Relaxed surfaces of HfNiPb (F-43m)

Miller indices refer to the conventional cell with roughly a = 6.2 Å. A slab's termination, or an adsorbate's site, needn't be the most stable one. Unless it was free, the lattice is the bulk crystal's, which may come from another functional.

A (110) slab (4 Hf, 4 Ni and 4 Pb atoms), relaxed in r2SCAN:
12
Lattice="4.3568 0 0 0 6.1615 0 0 0 21.5353" pbc="T T F"
Pb 0 3.203 7.178
Ni 2.178 1.513 7.633
Hf 0 0.06 7.682
Hf 2.178 3.018 9.581
Ni 0 4.601 9.652
Pb 2.178 6.089 9.764
Pb 0 3.008 11.771
Ni 2.178 1.52 11.883
Hf 0 6.099 11.954
Hf 2.178 3.141 13.853
Ni 0 4.593 13.902
Pb 2.178 0.122 14.358

A (110) slab with H added as an adsorbate (1 H, 8 Hf, 8 Ni and 8 Pb atoms), relaxed in r2SCAN with the first 12 atoms held:
25
Lattice="4.3568 6.1615 0 -4.3568 6.1615 0 0 0 21.5353" pbc="T T F"
Pb 0 3.203 5.928
Pb 0 9.364 5.928
Hf 0 0.06 6.432
Hf 0 6.222 6.432
Ni -2.178 7.674 6.383
Ni 2.178 7.674 6.383
Hf -2.178 9.18 8.331
Hf 2.178 9.18 8.331
Ni 0 4.601 8.402
Ni 0 10.762 8.402
Pb -2.178 6.089 8.514
Pb 2.178 6.089 8.514
Pb 0 3.023 10.471
Ni -2.195 7.673 10.642
Ni 2.195 7.673 10.642
Pb 0 9.165 10.571
Hf 0 6.123 10.691
Hf 0 12.248 10.73
Hf -2.081 3.106 12.646
Hf 2.081 3.106 12.646
Ni 0 4.538 12.674
Ni 0 10.735 12.683
Pb -2.16 6.243 13.087
Pb 2.16 6.243 13.087
H 0 3.244 13.641
